Relaxed structures from a DFT study of C (Fd-3m); in shear on (111) along [11-2]

They can include metastable forms, forms that only their symmetry keeps from distorting, and reference structures, such as a clean host or a free molecule. Many lattices were held, and may come from another functional.

The crystal (C), relaxed in r2SCAN with its shear strain held at 1.4% and its other strains free:
{"group": "C2/m", "cell": {"a": 4.34, "b": 2.518, "c": 2.533, "beta": 125.48}, "sites": [["C", "4i", 0.1249, 0.5, 0.8749]]}

The crystal (C), relaxed in r2SCAN with its shear strain held at 3.5% and its other strains free:
{"group": "C2/m", "cell": {"a": 4.314, "b": 2.52, "c": 2.558, "beta": 125.85}, "sites": [["C", "4i", 0.1249, 0.5, 0.8748]]}

The crystal (C), relaxed in r2SCAN with its shear strain held at 7% and its other strains free:
{"group": "C2/m", "cell": {"a": 4.278, "b": 2.524, "c": 2.602, "beta": 126.58}, "sites": [["C", "4i", 0.1247, 0.5, 0.8748]]}

The crystal (C), relaxed in r2SCAN with its shear strain held at 10.5% and its other strains free:
{"group": "C2/m", "cell": {"a": 4.25, "b": 2.528, "c": 2.648, "beta": 127.43}, "sites": [["C", "4i", 0.1245, 0.5, 0.8748]]}

The crystal (C), relaxed in r2SCAN with its shear strain held at 14% and its other strains free:
{"group": "C2/m", "cell": {"a": 4.229, "b": 2.533, "c": 2.696, "beta": 128.37}, "sites": [["C", "4i", 0.1243, 0.5, 0.8749]]}

The crystal (C), relaxed in r2SCAN with its shear strain held at 17.5% and its other strains free:
{"group": "C2/m", "cell": {"a": 4.217, "b": 2.536, "c": 2.746, "beta": 129.39}, "sites": [["C", "4i", 0.1241, 0.5, 0.8751]]}

The crystal (C), relaxed in r2SCAN with its shear strain held at 21% and its other strains free:
{"group": "C2/m", "cell": {"a": 4.211, "b": 2.54, "c": 2.797, "beta": 130.46}, "sites": [["C", "4i", 0.1239, 0.5, 0.8751]]}

The crystal (C), relaxed in r2SCAN with its shear strain held at 24.5% and its other strains free:
{"group": "C2/m", "cell": {"a": 4.213, "b": 2.542, "c": 2.851, "beta": 131.58}, "sites": [["C", "4i", 0.1237, 0.5, 0.8752]]}

The crystal (C), relaxed in r2SCAN with its shear strain held at 28% and its other strains free:
{"group": "C2/m", "cell": {"a": 4.222, "b": 2.545, "c": 2.905, "beta": 132.74}, "sites": [["C", "4i", 0.1232, 0.5, 0.8749]]}

The crystal (C), relaxed in r2SCAN with its shear strain held at 34.12% and its other strains free:
{"group": "C2/m", "cell": {"a": 4.249, "b": 2.543, "c": 3.004, "beta": 134.73}, "sites": [["C", "4i", 0.1224, 0.5, 0.8756]]}

The crystal (C), relaxed in r2SCAN with its shear strain held at 33.25% and its other strains free:
{"group": "C2/m", "cell": {"a": 4.234, "b": 2.54, "c": 2.993, "beta": 134.12}, "sites": [["C", "4i", 0.1231, 0.5, 0.8813]]}

The crystal (C), relaxed in r2SCAN with its shear strain held at 31.5% and its other strains free:
{"group": "C2/m", "cell": {"a": 4.23, "b": 2.544, "c": 2.962, "beta": 133.75}, "sites": [["C", "4i", 0.1229, 0.5, 0.8775]]}

The crystal (C), relaxed in PBEsol with its shear strain held at 1.4% and its other strains free:
{"group": "C2/m", "cell": {"a": 4.334, "b": 2.515, "c": 2.53, "beta": 125.49}, "sites": [["C", "4i", 0.1249, 0.5, 0.8748]]}

The crystal (C), relaxed in PBEsol with its shear strain held at 3.5% and its other strains free:
{"group": "C2/m", "cell": {"a": 4.308, "b": 2.518, "c": 2.555, "beta": 125.86}, "sites": [["C", "4i", 0.1248, 0, 0.3747]]}

The crystal (C), relaxed in PBEsol with its shear strain held at 7% and its other strains free:
{"group": "C2/m", "cell": {"a": 4.272, "b": 2.523, "c": 2.598, "beta": 126.6}, "sites": [["C", "4i", 0.1245, 0.5, 0.8744]]}

The crystal (C), relaxed in PBEsol with its shear strain held at 10.5% and its other strains free:
{"group": "C2/m", "cell": {"a": 4.243, "b": 2.528, "c": 2.643, "beta": 127.46}, "sites": [["C", "4i", 0.1243, 0.5, 0.8744]]}

The crystal (C), relaxed in PBEsol with its shear strain held at 14% and its other strains free:
{"group": "C2/m", "cell": {"a": 4.221, "b": 2.533, "c": 2.69, "beta": 128.41}, "sites": [["C", "4i", 0.124, 0.5, 0.8742]]}

The crystal (C), relaxed in PBEsol with its shear strain held at 17.5% and its other strains free:
{"group": "C2/m", "cell": {"a": 4.207, "b": 2.537, "c": 2.739, "beta": 129.44}, "sites": [["C", "4i", 0.1237, 0.5, 0.8743]]}

The crystal (C), relaxed in PBEsol with its shear strain held at 21% and its other strains free:
{"group": "C2/m", "cell": {"a": 4.2, "b": 2.542, "c": 2.789, "beta": 130.52}, "sites": [["C", "4i", 0.1233, 0.5, 0.8741]]}

The crystal (C), relaxed in PBEsol with its shear strain held at 24.5% and its other strains free:
{"group": "C2/m", "cell": {"a": 4.2, "b": 2.544, "c": 2.841, "beta": 131.67}, "sites": [["C", "4i", 0.1228, 0.5, 0.8739]]}

The crystal (C), relaxed in PBEsol with its shear strain held at 28% and its other strains free:
{"group": "C2/m", "cell": {"a": 4.205, "b": 2.547, "c": 2.893, "beta": 132.84}, "sites": [["C", "4i", 0.1221, 0.5, 0.8732]]}

The crystal (C), relaxed in PBEsol with its shear strain held at 31.5% and its other strains free:
{"group": "C2/m", "cell": {"a": 4.216, "b": 2.547, "c": 2.947, "beta": 134.0}, "sites": [["C", "4i", 0.1215, 0.5, 0.8727]]}

The crystal (C), relaxed in PBEsol with its shear strain held at 35% and its other strains free:
{"group": "C2/m", "cell": {"a": 4.234, "b": 2.545, "c": 2.986, "beta": 134.83}, "sites": [["C", "4i", 0.2485, 0.5, 0.6276]]}

The crystal (C), relaxed in PBEsol with its shear strain held at 34.12% and its other strains free:
{"group": "C2/m", "cell": {"a": 4.222, "b": 2.54, "c": 2.994, "beta": 134.55}, "sites": [["C", "4i", 0.1216, 0.5, 0.8802]]}

The crystal (C), relaxed in PBEsol with its shear strain held at 33.25% and its other strains free:
{"group": "C2/m", "cell": {"a": 4.221, "b": 2.546, "c": 2.975, "beta": 134.51}, "sites": [["C", "4i", 0.1213, 0.5, 0.8749]]}

The crystal (C), relaxed in PBEsol with its shear strain held at 32.55% and its other strains free:
{"group": "C2/m", "cell": {"a": 4.219, "b": 2.546, "c": 2.964, "beta": 134.31}, "sites": [["C", "4i", 0.1213, 0.5, 0.8739]]}

The crystal (C), relaxed in RPBE with its shear strain held at 1.4% and its other strains free:
{"group": "C2/m", "cell": {"a": 4.375, "b": 2.539, "c": 2.554, "beta": 125.48}, "sites": [["C", "4i", 0.125, 0.5, 0.8749]]}

The crystal (C), relaxed in RPBE with its shear strain held at 3.5% and its other strains free:
{"group": "C2/m", "cell": {"a": 4.35, "b": 2.541, "c": 2.579, "beta": 125.85}, "sites": [["C", "4i", 0.1249, 0.5, 0.8748]]}

The crystal (C), relaxed in RPBE with its shear strain held at 7% and its other strains free:
{"group": "C2/m", "cell": {"a": 4.313, "b": 2.545, "c": 2.623, "beta": 126.58}, "sites": [["C", "4i", 0.1247, 0.5, 0.8748]]}

The crystal (C), relaxed in RPBE with its shear strain held at 10.5% and its other strains free:
{"group": "C2/m", "cell": {"a": 4.284, "b": 2.55, "c": 2.67, "beta": 127.43}, "sites": [["C", "4i", 0.1245, 0.5, 0.8748]]}

The crystal (C), relaxed in RPBE with its shear strain held at 14% and its other strains free:
{"group": "C2/m", "cell": {"a": 4.263, "b": 2.554, "c": 2.718, "beta": 128.37}, "sites": [["C", "4i", 0.1243, 0.5, 0.8749]]}

The crystal (C), relaxed in RPBE with its shear strain held at 17.5% and its other strains free:
{"group": "C2/m", "cell": {"a": 4.25, "b": 2.558, "c": 2.768, "beta": 129.4}, "sites": [["C", "4i", 0.1241, 0.5, 0.8749]]}

The crystal (C), relaxed in RPBE with its shear strain held at 21% and its other strains free:
{"group": "C2/m", "cell": {"a": 4.244, "b": 2.561, "c": 2.819, "beta": 130.46}, "sites": [["C", "4i", 0.1239, 0.5, 0.8751]]}

The crystal (C), relaxed in RPBE with its shear strain held at 24.5% and its other strains free:
{"group": "C2/m", "cell": {"a": 4.245, "b": 2.564, "c": 2.872, "beta": 131.59}, "sites": [["C", "4i", 0.1235, 0.5, 0.875]]}

The crystal (C), relaxed in RPBE with its shear strain held at 28% and its other strains free:
{"group": "C2/m", "cell": {"a": 4.253, "b": 2.565, "c": 2.927, "beta": 132.76}, "sites": [["C", "4i", 0.123, 0.5, 0.8748]]}

The crystal (C), relaxed in RPBE with its shear strain held at 34.12% and its other strains free:
{"group": "C2/m", "cell": {"a": 4.28, "b": 2.565, "c": 3.026, "beta": 134.76}, "sites": [["C", "4i", 0.1223, 0.5, 0.8753]]}

The crystal (C), relaxed in RPBE with its shear strain held at 33.25% and its other strains free:
{"group": "C2/m", "cell": {"a": 4.261, "b": 2.559, "c": 3.018, "beta": 133.96}, "sites": [["C", "4i", 0.1233, 0.5, 0.884]]}

The crystal (C), relaxed in RPBE with its shear strain held at 32.37% and its other strains free:
{"group": "C2/m", "cell": {"a": 4.263, "b": 2.563, "c": 2.999, "beta": 133.97}, "sites": [["C", "4i", 0.1228, 0.5, 0.8791]]}

The crystal (C), relaxed in RPBE with its shear strain held at 31.5% and its other strains free:
{"group": "C2/m", "cell": {"a": 4.261, "b": 2.565, "c": 2.983, "beta": 133.79}, "sites": [["C", "4i", 0.1227, 0.5, 0.877]]}

The crystal (C), relaxed in RPBE with its shear strain held at 30.4% and its other strains free:
{"group": "C2/m", "cell": {"a": 4.259, "b": 2.566, "c": 2.965, "beta": 133.52}, "sites": [["C", "4i", 0.1227, 0.5, 0.8753]]}
